Relaxed point defects in BaZr4N6 (C2/c)

Each is one defect in a periodic cell, named by the atoms that it adds and removes. Nearby atoms may have rearranged, and its site needn't be the most stable one. Unless it was free, the lattice is the bulk crystal's, which may come from another functional.

One interstitial He atom (Ba6HeN36Zr24), relaxed in r2SCAN with the lattice free:
67
Lattice="-9.2175 3.2811 -0.0081 9.3656 3.2715 -5.6739 9.6722 -3.2809 -17.038" pbc="T T T"
N 12.01 2.443 -22.344
N 14.411 0.774 -21.309
N 7.616 2.449 -20.273
Zr 6.554 0.764 -19.4
N 12.011 0.79 -19.45
Zr 15.839 0.786 -19.347
Ba 9.74 1.88 -18.458
N 5.122 2.433 -18.474
Zr 3.639 0.79 -17.586
N 7.472 0.794 -17.483
Zr 12.924 0.757 -17.536
N 11.855 2.443 -16.664
N 11.931 -0.862 -16.611
Zr 6.482 -0.825 -16.558
Zr 6.545 2.422 -16.515
Ba 9.664 -1.946 -15.626
N 5.065 0.779 -15.626
N 5.046 4.055 -15.633
Zr 3.569 -0.854 -14.744
Zr 3.629 2.45 -14.703
N 7.398 -0.855 -14.642
N 7.47 2.45 -14.589
N 2.564 0.763 -13.831
N 11.853 0.786 -13.771
Zr 6.403 0.762 -13.716
Zr 6.469 4.068 -13.675
N 4.991 -0.842 -12.785
Ba 9.586 1.87 -12.797
N 4.969 2.433 -12.793
Zr 3.487 0.791 -11.904
Zr 3.551 4.039 -11.862
N -1.82 0.77 -11.756
N 7.32 0.794 -11.8
N 11.7 2.443 -10.98
Zr 6.33 -0.825 -10.875
N 2.561 2.419 -10.938
Zr 6.391 2.421 -10.835
N 4.89 4.055 -9.951
N 4.911 0.779 -9.945
Ba 0.294 1.336 -9.949
Zr 3.413 -0.855 -9.063
N -1.972 2.427 -8.966
Zr 3.476 2.451 -9.021
N 7.318 2.451 -8.909
N 2.411 0.762 -8.148
N 2.482 4.068 -8.096
Zr 6.249 0.764 -8.035
Zr 6.317 4.069 -7.993
N -4.383 2.437 -7.113
N 4.814 2.434 -7.112
Ba 0.216 5.151 -7.112
Zr 3.332 0.791 -6.222
Zr 3.4 4.038 -6.179
N -1.975 0.769 -6.074
N -2.059 4.078 -6.128
N 2.405 2.418 -5.253
Zr 6.234 2.424 -5.152
Zr -3.04 2.457 -5.202
Ba 0.141 1.281 -4.271
N -4.459 4.059 -4.27
He 0.139 4.135 -4.269
Zr -5.955 2.425 -3.388
N -2.122 2.425 -3.288
Zr 3.321 2.45 -3.338
N 2.259 0.761 -2.465
N -4.532 2.437 -1.431
N -2.126 0.769 -0.392
